Relaxed point defects in Fe5Pd7 (P4/mmm)

Each is one defect in a periodic cell, named by the atoms that it adds and removes. Nearby atoms may have rearranged, and its site needn't be the most stable one. Unless it was free, the lattice is the bulk crystal's, which may come from another functional.

One Fe vacancy (Fe39Pd56, net moment 143.9 μB), relaxed in r2SCAN:
95
Lattice="7.678 7.678 0 -7.678 7.678 0 0 0 11.3421" pbc="T T T"
Pd -1.884 1.884 0.035
Pd 1.884 1.884 0.035
Fe 0 3.81 0.031
Pd -5.794 5.794 0.035
Pd 5.794 5.794 0.035
Fe -3.868 7.678 0.031
Fe 3.868 7.678 0.031
Fe 0 11.546 0.031
Fe 0 0 0.088
Pd 0 5.772 1.941
Pd -1.906 7.678 1.941
Pd 1.906 7.678 1.941
Pd 0 9.584 1.941
Pd -1.918 3.851 1.959
Pd 1.918 3.851 1.959
Pd -3.827 5.76 1.959
Pd 3.827 5.76 1.959
Pd -3.827 9.596 1.959
Pd 3.827 9.596 1.959
Pd -1.918 11.505 1.959
Pd 1.918 11.505 1.959
Pd 0 1.913 2.096
Pd -5.765 7.678 2.096
Pd 5.765 7.678 2.096
Pd 0 13.443 2.096
Fe -1.988 1.988 3.794
Fe 1.988 1.988 3.794
Fe -3.839 3.839 3.805
Fe 3.839 3.839 3.805
Fe 0 3.936 3.81
Fe -5.69 5.69 3.794
Fe 5.69 5.69 3.794
Fe -1.884 5.794 3.819
Fe 1.884 5.794 3.819
Fe -3.742 7.678 3.81
Fe 0 7.678 3.833
Fe 3.742 7.678 3.81
Fe -1.884 9.562 3.819
Fe 1.884 9.562 3.819
Fe 0 11.42 3.81
Pd 0 1.902 5.544
Pd -5.776 7.678 5.544
Pd 5.776 7.678 5.544
Pd 0 13.454 5.544
Pd -1.92 3.842 5.672
Pd 1.92 3.842 5.672
Pd -3.836 5.758 5.672
Pd 0 5.761 5.737
Pd 3.836 5.758 5.672
Pd -1.917 7.678 5.737
Pd 1.917 7.678 5.737
Pd -3.836 9.598 5.672
Pd 0 9.595 5.737
Pd 3.836 9.598 5.672
Pd -1.92 11.514 5.672
Pd 1.92 11.514 5.672
Fe 0 0 7.478
Fe -1.891 1.891 7.501
Fe 1.891 1.891 7.501
Fe 0 3.749 7.509
Fe -3.839 3.839 7.543
Fe 3.839 3.839 7.543
Fe -5.787 5.787 7.501
Fe 5.787 5.787 7.501
Fe -3.929 7.678 7.509
Fe 3.929 7.678 7.509
Fe 0 11.607 7.509
Fe -1.956 5.722 7.554
Fe 1.956 5.722 7.554
Fe 0 7.678 7.563
Fe -1.956 9.634 7.554
Fe 1.956 9.634 7.554
Pd 0 5.741 9.342
Pd -1.937 7.678 9.342
Pd 1.937 7.678 9.342
Pd 0 9.615 9.342
Pd 0 1.903 9.369
Pd -1.916 3.82 9.384
Pd 1.916 3.82 9.384
Pd -3.858 5.762 9.384
Pd 3.858 5.762 9.384
Pd -5.775 7.678 9.369
Pd 5.775 7.678 9.369
Pd -3.858 9.594 9.384
Pd 3.858 9.594 9.384
Pd -1.916 11.536 9.384
Pd 1.916 11.536 9.384
Pd 0 13.453 9.369
Fe -3.839 3.839 11.336
Fe 3.839 3.839 11.336
Pd -1.916 5.762 11.32
Pd 1.916 5.762 11.32
Fe 0 7.678 11.286
Pd -1.916 9.594 11.32
Pd 1.916 9.594 11.32

One Pd vacancy (Fe40Pd55, net moment 146.3 μB), relaxed in r2SCAN:
95
Lattice="7.678 7.678 0 -7.678 7.678 0 0 0 11.3421" pbc="T T T"
Fe 0.002 0.002 0
Fe 0.002 3.837 0
Fe 3.837 3.837 0
Pd -1.92 5.759 0
Pd 1.92 5.776 0
Pd 5.759 5.759 0
Fe -3.841 7.68 0
Fe 0.002 7.68 0
Fe 3.837 7.68 0
Pd -1.902 9.598 0
Pd 1.92 9.598 0
Pd 5.741 9.598 0
Fe 0.002 11.515 0
Fe 3.837 11.515 0
Pd 1.92 13.419 0
Pd 0.022 1.92 1.886
Pd 1.92 3.817 1.886
Pd -5.759 7.7 1.886
Pd -3.861 9.598 1.886
Pd -1.915 3.837 1.969
Pd -3.841 5.763 1.969
Pd 0.002 5.754 1.969
Pd 3.837 5.754 1.969
Pd -1.924 7.68 1.969
Pd 1.92 7.679 1.977
Pd 5.763 7.68 1.969
Pd 0.001 9.598 1.977
Pd 3.838 9.598 1.977
Pd -1.924 11.515 1.969
Pd 1.92 11.516 1.977
Pd 0.002 13.441 1.969
Fe 0.019 0.019 3.793
Fe -1.888 1.92 3.795
Fe 1.92 1.92 3.76
Fe -3.834 3.844 3.812
Fe 0.019 3.82 3.793
Fe 3.82 3.82 3.793
Fe 1.92 5.727 3.795
Fe -5.759 5.79 3.795
Fe -1.92 5.759 3.809
Fe 5.759 5.759 3.809
Fe -3.858 7.697 3.793
Fe -0.005 7.673 3.812
Fe 3.844 7.673 3.812
Fe -1.951 9.598 3.795
Fe 1.92 9.598 3.817
Fe -0.005 11.522 3.812
Pd 0.009 1.92 5.671
Pd -1.913 3.837 5.671
Pd 1.92 3.83 5.671
Pd -3.841 5.765 5.671
Pd 0.002 5.752 5.671
Pd 3.837 5.752 5.671
Pd -5.759 7.687 5.671
Pd -1.926 7.68 5.671
Pd 1.92 7.671 5.671
Pd 5.765 7.68 5.671
Pd -3.848 9.598 5.671
Pd -0.007 9.598 5.671
Pd 3.846 9.598 5.671
Pd -1.926 11.515 5.671
Pd 1.92 11.524 5.671
Pd 0.002 13.443 5.671
Fe 0.019 0.019 7.549
Fe -1.888 1.92 7.547
Fe -3.834 3.844 7.53
Fe 0.019 3.82 7.549
Fe 3.82 3.82 7.549
Fe 1.92 5.727 7.547
Fe -5.759 5.79 7.547
Fe -1.92 5.759 7.534
Fe 5.759 5.759 7.534
Fe -3.858 7.697 7.549
Fe -0.005 7.673 7.53
Fe 3.844 7.673 7.53
Fe -1.951 9.598 7.547
Fe 1.92 9.598 7.525
Fe -0.005 11.522 7.53
Fe 1.92 1.92 7.582
Pd -1.915 3.837 9.373
Pd -3.841 5.763 9.373
Pd 0.002 5.754 9.373
Pd 3.837 5.754 9.373
Pd -1.924 7.68 9.373
Pd 1.92 7.679 9.365
Pd 5.763 7.68 9.373
Pd 0.001 9.598 9.365
Pd 3.838 9.598 9.365
Pd -1.924 11.515 9.373
Pd 1.92 11.516 9.365
Pd 0.002 13.441 9.373
Pd 0.022 1.92 9.456
Pd 1.92 3.817 9.456
Pd -5.759 7.7 9.456
Pd -3.861 9.598 9.456
